Relaxed structures: TiFe2Sn

Shear strain was applied to TiFe2Sn between [001] and [110]. The strain is the decrease of the right angle between them, in hundredths of a radian. Only the atoms relaxed in the strained cells.

TiFe2Sn (Fm-3m), relaxed in vdW-DF3-opt2 (Quantum ESPRESSO):
{"group": "Fm-3m", "cell": {"a": 5.993}, "sites": [["Fe", "8c", 0.25, 0.25, 0.25], ["Sn", "4b", 0, 0, 0.5], ["Ti", "4a", 0, 0, 0]]}

TiFe2Sn (Fm-3m), +1.8% shear strain between [001] and [110], relaxed in HSE06 (our DFT code):
{"group": "C2/m", "cell": {"a": 7.243, "b": 4.218, "c": 4.218, "beta": 124.58}, "sites": [["Fe", "4i", 0.25, 0.5, 0.2486], ["Sn", "2d", 0, 0.5, 0.5], ["Ti", "2a", 0, 0, 0]]}

TiFe2Sn (Fm-3m), +1.8% shear strain between [001] and [110], relaxed in PBEsol (our DFT code):
{"group": "C2/m", "cell": {"a": 7.238, "b": 4.215, "c": 4.215, "beta": 124.58}, "sites": [["Fe", "4i", 0.25, 0, 0.7516], ["Sn", "2d", 0, 0.5, 0.5], ["Ti", "2a", 0, 0, 0]]}

TiFe2Sn (Fm-3m), +1.8% shear strain between [001] and [110], relaxed in r2SCAN (our DFT code):
{"group": "C2/m", "cell": {"a": 7.274, "b": 4.235, "c": 4.236, "beta": 124.58}, "sites": [["Fe", "4i", 0.25, 0, 0.7515], ["Sn", "2d", 0, 0.5, 0.5], ["Ti", "2a", 0, 0, 0]]}

TiFe2Sn (Fm-3m), +1.8% shear strain between [001] and [110], relaxed in vdW-DF3-opt2 (Quantum ESPRESSO):
{"group": "C2/m", "cell": {"a": 7.277, "b": 4.237, "c": 4.238, "beta": 124.58}, "sites": [["Fe", "4i", 0.25, 0, 0.7516], ["Sn", "2d", 0, 0.5, 0.5], ["Ti", "2a", 0, 0, 0]]}

TiFe2Sn (Fm-3m), +1.8% shear strain between [001] and [110], relaxed in HISS (our DFT code):
{"group": "C2/m", "cell": {"a": 7.21, "b": 4.198, "c": 4.198, "beta": 124.58}, "sites": [["Fe", "4i", 0.25, 0, 0.7513], ["Sn", "2d", 0, 0.5, 0.5], ["Ti", "2a", 0, 0, 0]]}

TiFe2Sn (Fm-3m), +1.8% shear strain between [001] and [110], relaxed in LDA (CP2K):
{"group": "C2/m", "cell": {"a": 7.168, "b": 4.174, "c": 4.174, "beta": 124.58}, "sites": [["Fe", "4i", 0.25, 0, 0.7517], ["Sn", "2d", 0, 0.5, 0.5], ["Ti", "2a", 0, 0, 0]]}

TiFe2Sn (Fm-3m), +3.6% shear strain between [001] and [110], relaxed in HSE06 (our DFT code):
{"group": "C2/m", "cell": {"a": 7.181, "b": 4.218, "c": 4.218, "beta": 123.88}, "sites": [["Fe", "4i", 0.25, 0.5, 0.2472], ["Sn", "2d", 0, 0.5, 0.5], ["Ti", "2a", 0, 0, 0]]}

TiFe2Sn (Fm-3m), +3.6% shear strain between [001] and [110], relaxed in PBEsol (our DFT code):
{"group": "C2/m", "cell": {"a": 7.176, "b": 4.215, "c": 4.215, "beta": 123.88}, "sites": [["Fe", "4i", 0.25, 0, 0.7532], ["Sn", "2d", 0, 0.5, 0.5], ["Ti", "2a", 0, 0, 0]]}

TiFe2Sn (Fm-3m), +3.6% shear strain between [001] and [110], relaxed in r2SCAN (our DFT code):
{"group": "C2/m", "cell": {"a": 7.212, "b": 4.235, "c": 4.236, "beta": 123.88}, "sites": [["Fe", "4i", 0.25, 0, 0.753], ["Sn", "2d", 0, 0.5, 0.5], ["Ti", "2a", 0, 0, 0]]}

TiFe2Sn (Fm-3m), +3.6% shear strain between [001] and [110], relaxed in vdW-DF3-opt2 (Quantum ESPRESSO):
{"group": "C2/m", "cell": {"a": 7.215, "b": 4.237, "c": 4.238, "beta": 123.88}, "sites": [["Fe", "4i", 0.25, 0, 0.7533], ["Sn", "2d", 0, 0.5, 0.5], ["Ti", "2a", 0, 0, 0]]}

TiFe2Sn (Fm-3m), +3.6% shear strain between [001] and [110], relaxed in HISS (our DFT code):
{"group": "C2/m", "cell": {"a": 7.148, "b": 4.198, "c": 4.199, "beta": 123.88}, "sites": [["Fe", "4i", 0.25, 0, 0.7527], ["Sn", "2d", 0, 0.5, 0.5], ["Ti", "2a", 0, 0, 0]]}

TiFe2Sn (Fm-3m), +3.6% shear strain between [001] and [110], relaxed in LDA (CP2K):
{"group": "C2/m", "cell": {"a": 7.107, "b": 4.174, "c": 4.175, "beta": 123.88}, "sites": [["Fe", "4i", 0.25, 0, 0.7533], ["Sn", "2d", 0, 0.5, 0.5], ["Ti", "2a", 0, 0, 0]]}

TiFe2Sn (Fm-3m), +5.4% shear strain between [001] and [110], relaxed in HSE06 (our DFT code):
{"group": "C2/m", "cell": {"a": 7.12, "b": 4.218, "c": 4.219, "beta": 123.19}, "sites": [["Fe", "4i", 0.25, 0.5, 0.2458], ["Sn", "2d", 0, 0.5, 0.5], ["Ti", "2a", 0, 0, 0]]}

TiFe2Sn (Fm-3m), +5.4% shear strain between [001] and [110], relaxed in PBEsol (our DFT code):
{"group": "C2/m", "cell": {"a": 7.114, "b": 4.215, "c": 4.216, "beta": 123.19}, "sites": [["Fe", "4i", 0.2499, 0, 0.7548], ["Sn", "2d", 0, 0.5, 0.5], ["Ti", "2a", 0, 0, 0]]}

TiFe2Sn (Fm-3m), +5.4% shear strain between [001] and [110], relaxed in r2SCAN (our DFT code):
{"group": "C2/m", "cell": {"a": 7.15, "b": 4.235, "c": 4.237, "beta": 123.19}, "sites": [["Fe", "4i", 0.2499, 0, 0.7545], ["Sn", "2d", 0, 0.5, 0.5], ["Ti", "2a", 0, 0, 0]]}

TiFe2Sn (Fm-3m), +5.4% shear strain between [001] and [110], relaxed in vdW-DF3-opt2 (Quantum ESPRESSO):
{"group": "C2/m", "cell": {"a": 7.153, "b": 4.237, "c": 4.239, "beta": 123.19}, "sites": [["Fe", "4i", 0.2499, 0, 0.7549], ["Sn", "2d", 0, 0.5, 0.5], ["Ti", "2a", 0, 0, 0]]}

TiFe2Sn (Fm-3m), +5.4% shear strain between [001] and [110], relaxed in HISS (our DFT code):
{"group": "C2/m", "cell": {"a": 7.087, "b": 4.198, "c": 4.2, "beta": 123.19}, "sites": [["Fe", "4i", 0.25, 0, 0.754], ["Sn", "2d", 0, 0.5, 0.5], ["Ti", "2a", 0, 0, 0]]}

TiFe2Sn (Fm-3m), +5.4% shear strain between [001] and [110], relaxed in LDA (CP2K):
{"group": "C2/m", "cell": {"a": 7.046, "b": 4.174, "c": 4.175, "beta": 123.19}, "sites": [["Fe", "4i", 0.2499, 0, 0.755], ["Sn", "2d", 0, 0.5, 0.5], ["Ti", "2a", 0, 0, 0]]}
